Relaxed structures: AlAs0.3125Sb0.6875/In0.1875Al0.4375Ga0.375Sb on In0.875Ga0.125As(001)

Each layer is strained to the substrate's lattice, and an alloy is one quasirandom cell.

Bulk In0.1875Al0.4375Ga0.375Sb, strained in its (001) plane (7 Al, 6 Ga, 3 In and 16 Sb atoms), relaxed in r2SCAN+rVV10:
32
Lattice="8.5305 0 0 0 8.5305 0 0 0 12.7673" pbc="T T T"
In 0.006 4.271 0.805
Al 4.26 4.272 0.805
In 0.006 8.525 0.804
Al 4.259 8.523 0.813
Sb 2.209 0.001 2.493
Sb 2.222 4.265 2.466
Sb 6.308 4.271 2.452
Sb 6.319 8.518 2.479
Al 6.363 2.147 4.018
Ga 2.172 2.151 4.026
Ga 2.169 6.38 4.021
Ga 6.362 6.377 4.018
Sb 0.01 2.218 5.523
Sb 0 6.319 5.513
Sb 4.26 2.139 5.628
Sb 4.265 6.391 5.614
Ga 0.008 4.273 7.169
Ga 4.261 4.271 7.166
In 0.004 8.529 7.184
Al 4.259 8.526 7.176
Sb 2.149 4.272 8.737
Sb 6.386 4.266 8.723
Sb 6.3 0.002 8.826
Sb 2.227 8.523 8.839
Al 6.348 2.158 10.344
Ga 2.179 6.372 10.341
Al 6.349 6.375 10.338
Al 2.183 2.155 10.351
Sb 8.529 2.137 11.815
Sb 0.007 6.394 11.804
Sb 4.266 2.143 12.003
Sb 4.255 6.386 11.984

A superlattice of the two layers (34 Al, 9 As, 9 Ga, 5 In and 39 Sb atoms), relaxed in r2SCAN:
96
Lattice="8.5305 0 0 0 8.5305 0 0 0 37.0994" pbc="T T T"
Al 0.007 4.293 0.667
Al 4.261 4.262 0.761
Al 0.102 8.495 0.81
Al 4.154 8.524 0.892
Sb 2.099 4.284 2.275
Sb 6.434 4.289 2.274
As 2.096 8.499 2.313
Sb 6.424 8.507 2.326
Al 2.026 2.037 3.707
Al 6.526 2.154 3.827
Al 2.116 6.478 3.798
Al 6.411 6.376 3.91
As 0.05 2.139 5.22
Sb 4.237 2.14 5.193
As 0.036 6.392 5.216
As 4.227 6.385 5.197
Al 0.015 8.525 6.535
Al 0.108 4.275 6.604
Al 4.258 8.423 6.606
Al 4.151 4.365 6.674
As 2.111 4.286 8.101
Sb 6.413 4.282 8.121
Sb 2.115 8.52 8.132
Sb 6.421 8.515 8.116
Al 2.126 2.252 9.56
Al 2.111 6.287 9.581
Al 6.402 2.121 9.682
Al 6.419 6.411 9.707
Sb 0.042 2.135 11.219
Sb 4.22 2.134 11.192
Sb 0.046 6.396 11.223
Sb 4.221 6.398 11.195
Al 4.126 0.001 12.795
Al 0.002 4.278 12.778
Al 4.261 4.264 12.754
Al 0.133 8.516 12.813
Sb 6.389 8.516 14.238
Sb 2.141 4.276 14.327
Sb 6.388 4.284 14.326
As 2.135 8.511 14.303
Al 2.071 2.018 15.738
Al 6.473 2.105 15.815
Al 2.152 6.502 15.807
Al 6.368 6.433 15.883
As 0.026 2.097 17.123
As 0.015 6.434 17.103
Sb 4.249 2.098 17.298
As 4.24 6.445 17.265
In 0.032 4.278 18.638
Al 4.24 4.391 18.688
In 0.002 8.519 18.715
Al 4.259 8.416 18.792
Sb 6.321 4.293 20.309
Sb 2.216 4.292 20.367
Sb 2.193 8.506 20.433
Sb 6.333 8.5 20.42
Ga 2.176 2.159 21.92
Al 6.358 2.169 21.901
Ga 6.386 6.358 21.945
Ga 2.147 6.372 21.97
Sb 0.006 2.226 23.423
Sb 4.263 2.145 23.533
Sb 8.526 6.314 23.474
Sb 4.271 6.385 23.532
In 0.002 0.017 25.118
Ga 0.006 4.259 25.104
Ga 4.262 4.268 25.091
Al 4.261 8.528 25.093
Sb 2.151 4.264 26.668
Sb 6.383 4.259 26.655
Sb 6.293 0.006 26.762
Sb 2.234 8.526 26.775
Al 2.186 2.16 28.296
Al 6.344 2.161 28.284
Ga 2.182 6.363 28.28
Al 6.348 6.369 28.271
Sb 0.004 6.381 29.744
Sb 8.526 2.149 29.756
Sb 4.261 6.366 29.932
Sb 4.271 2.164 29.951
In 8.519 4.271 31.542
In 0.007 8.525 31.496
Al 4.261 8.526 31.492
Al 4.274 4.269 31.567
Sb 2.221 0.005 33.168
Sb 2.21 4.26 33.208
Sb 6.317 4.27 33.25
Sb 6.311 8.527 33.156
Ga 2.162 2.12 34.743
Ga 2.174 6.41 34.72
Al 6.373 2.091 34.772
Ga 6.357 6.439 34.757
Sb 0.019 6.437 36.231
Sb 0.025 2.088 36.294
Sb 4.246 6.431 36.35
Sb 4.245 2.09 36.361
